Relaxed surfaces of AlSb (Pbam)

Miller indices refer to the conventional cell with roughly a = 7.3 Å, b = 15.0 Å, c = 4.4 Å. A slab's termination, or an adsorbate's site, needn't be the most stable one. Unless it was free, the lattice is the bulk crystal's, which may come from another functional.

A (010) slab (8 Al and 8 Sb atoms), relaxed in r2SCAN+rVV10:
16
Lattice="4.3575 0 0 0 7.2338 0 0 0 26.826" pbc="T T F"
Sb 0 5.223 6.893
Al 0 2.795 7.759
Al 2.179 5.884 8.308
Sb 2.179 1.411 8.374
Al 2.179 2.397 10.905
Sb 2.179 5.067 10.864
Sb 0 1.464 12.099
Al 0 6.006 12.052
Sb 0 5.77 14.727
Al 0 1.228 14.774
Al 2.179 4.837 15.921
Sb 2.179 2.167 15.962
Al 2.179 1.35 18.518
Sb 2.179 5.823 18.452
Al 0 4.438 19.067
Sb 0 2.011 19.933

A (010) slab (8 Al and 8 Sb atoms), relaxed in r2SCAN+rVV10:
16
Lattice="4.3575 0 0 0 7.2338 0 0 0 26.9665" pbc="T T F"
Sb 2.179 5.237 6.897
Al 2.179 2.874 7.917
Al 0 5.935 8.279
Sb 0 1.476 8.429
Sb 0 5.612 10.966
Al 0 1.049 11.107
Al 2.179 4.711 12.187
Sb 2.179 2.032 12.279
Sb 2.179 5.649 14.687
Al 2.179 1.094 14.78
Al 0 4.666 15.859
Sb 0 1.995 16
Sb 0 5.093 18.537
Al 0 2.318 18.688
Al 2.179 6.491 19.05
Sb 2.179 1.62 20.069

A (061) slab (40 Al and 40 Sb atoms), relaxed in r2SCAN+rVV10:
80
Lattice="7.2338 0 0 0 30.1941 0 0 0 23.2144" pbc="T T F"
Sb 5.106 4.238 6.978
Sb 5.689 11.832 7.013
Sb 5.745 19.335 6.978
Sb 5.162 26.929 7.013
Sb 1.594 7.092 7.06
Sb 2.065 14.599 7.074
Sb 2.023 22.189 7.06
Sb 1.552 29.696 7.074
Al 6.353 6.434 7.649
Al 4.498 21.531 7.649
Al 0.899 12.378 7.822
Al 4.527 14.042 7.805
Al 2.717 27.475 7.822
Al 6.323 29.14 7.805
Al 2.727 4.883 7.878
Al 0.89 19.98 7.878
Al 6.023 3.174 9.247
Al 4.828 18.271 9.247
Al 4.837 10.792 9.315
Al 6.014 25.889 9.315
Al 2.405 0.574 9.373
Sb 5.094 0.664 9.393
Sb 1.496 3.098 9.382
Sb 2.142 10.692 9.435
Al 1.212 15.671 9.373
Sb 5.757 15.761 9.393
Sb 2.12 18.195 9.382
Sb 1.475 25.789 9.435
Al 1.159 8.193 9.476
Sb 5.687 8.241 9.48
Al 2.458 23.29 9.476
Sb 5.163 23.338 9.48
Al 4.788 14.447 11.517
Al 6.062 29.544 11.517
Sb 5.714 4.422 11.624
Sb 2.118 6.948 11.643
Al 4.801 6.927 11.615
Sb 5.735 11.94 11.571
Al 1.184 11.96 11.599
Sb 2.097 14.466 11.591
Sb 5.137 19.519 11.624
Sb 1.498 22.045 11.643
Al 6.05 22.024 11.615
Sb 5.115 27.037 11.571
Al 2.433 27.057 11.599
Sb 1.52 29.563 11.591
Al 1.171 4.44 11.697
Al 2.445 19.538 11.697
Sb 2.07 10.647 13.735
Al 4.776 10.694 13.738
Sb 1.546 25.744 13.735
Al 6.075 25.791 13.738
Sb 5.737 0.692 13.832
Sb 2.14 3.126 13.821
Al 4.829 3.216 13.841
Sb 5.759 8.196 13.78
Sb 5.113 15.789 13.832
Sb 1.477 18.223 13.821
Al 6.021 18.313 13.841
Sb 5.092 23.293 13.78
Al 1.22 8.096 13.899
Al 2.397 23.193 13.899
Al 1.211 0.616 13.968
Al 2.406 15.713 13.968
Al 6.344 14.005 15.337
Al 4.507 29.102 15.337
Al 0.911 4.845 15.41
Al 4.516 6.509 15.392
Al 2.706 19.942 15.41
Al 6.334 21.606 15.392
Al 2.736 12.453 15.566
Al 0.881 27.55 15.566
Sb 5.681 4.288 16.141
Sb 5.169 19.385 16.141
Sb 2.072 7.056 16.201
Sb 5.211 11.795 16.154
Sb 1.489 14.649 16.236
Sb 1.545 22.153 16.201
Sb 5.64 26.892 16.154
Sb 2.128 29.746 16.236

A (001) slab (24 Al and 24 Sb atoms), relaxed in r2SCAN+rVV10 with the first 16 atoms held:
48
Lattice="7.2338 0 0 0 15.1035 0 0 0 25.1738" pbc="T T F"
Sb 5.721 1.279 11.498
Al 1.174 1.383 11.498
Al 4.791 6.169 11.498
Sb 2.104 6.273 11.498
Sb 5.13 8.83 11.498
Al 2.443 8.935 11.498
Al 6.06 13.72 11.498
Sb 1.513 13.825 11.498
Al 4.806 2.489 13.676
Sb 2.137 2.567 13.676
Sb 5.754 4.984 13.676
Al 1.19 5.063 13.676
Al 6.044 10.041 13.676
Sb 1.48 10.119 13.676
Sb 5.097 12.536 13.676
Al 2.427 12.614 13.676
Sb 5.636 1.354 6.919
Sb 2.019 6.197 6.919
Sb 5.215 8.906 6.919
Sb 1.598 13.749 6.919
Al 0.92 1.089 7.622
Al 4.537 6.463 7.622
Al 2.697 8.64 7.622
Al 6.314 14.015 7.622
Al 4.854 2.397 9.238
Al 1.237 5.154 9.238
Al 5.997 9.949 9.238
Al 2.38 12.706 9.238
Sb 2.175 2.63 9.341
Sb 5.792 4.922 9.341
Sb 1.442 10.182 9.341
Sb 5.059 12.473 9.341
Sb 5.786 1.282 15.856
Al 1.26 1.421 15.926
Al 4.877 6.13 15.926
Sb 2.17 6.27 15.856
Sb 5.064 8.834 15.856
Al 2.357 8.973 15.926
Al 5.974 13.682 15.926
Sb 1.447 13.822 15.856
Al 4.546 2.937 17.505
Al 0.929 4.615 17.505
Al 6.305 10.489 17.505
Al 2.688 12.167 17.505
Sb 2.095 2.394 18.269
Sb 5.712 5.157 18.269
Sb 1.522 9.946 18.269
Sb 5.139 12.709 18.269

A (021) slab (24 Al and 24 Sb atoms), relaxed in r2SCAN+rVV10:
48
Lattice="7.2338 0 0 0 17.4375 0 0 0 23.211" pbc="T T F"
Sb 2.021 3.292 6.897
Sb 1.536 7.664 6.896
Sb 1.596 12.011 6.897
Sb 2.081 16.383 6.896
Al 4.467 3.14 7.685
Al 6.384 11.859 7.685
Al 6.367 7.669 7.791
Al 4.484 16.388 7.791
Al 1.422 1.116 8.328
Al 2.195 9.834 8.328
Al 2.241 5.543 8.388
Al 1.376 14.262 8.388
Sb 5.913 1.075 8.467
Sb 4.938 9.794 8.467
Sb 4.962 5.574 8.56
Sb 5.889 14.293 8.56
Sb 2.196 1.031 10.888
Sb 1.373 5.443 10.92
Sb 1.421 9.749 10.888
Sb 2.244 14.162 10.92
Al 4.888 1.028 10.977
Al 5.962 9.747 10.977
Al 5.94 5.485 11.055
Al 4.911 14.204 11.055
Al 2.345 3.342 12.234
Al 2.323 7.604 12.156
Al 1.272 12.061 12.234
Al 1.294 16.323 12.156
Sb 5.038 3.34 12.323
Sb 4.989 7.646 12.291
Sb 5.813 12.059 12.323
Sb 5.861 16.365 12.291
Sb 1.321 3.295 14.744
Sb 1.345 7.516 14.651
Sb 2.296 12.014 14.744
Sb 2.272 16.234 14.651
Al 5.858 7.546 14.823
Al 4.992 16.265 14.823
Al 5.812 3.255 14.883
Al 5.039 11.974 14.883
Al 2.75 5.42 15.42
Al 0.867 14.139 15.42
Al 2.767 1.23 15.526
Al 0.85 9.949 15.526
Sb 5.212 1.079 16.314
Sb 5.153 5.425 16.315
Sb 5.638 9.797 16.314
Sb 5.698 14.144 16.315
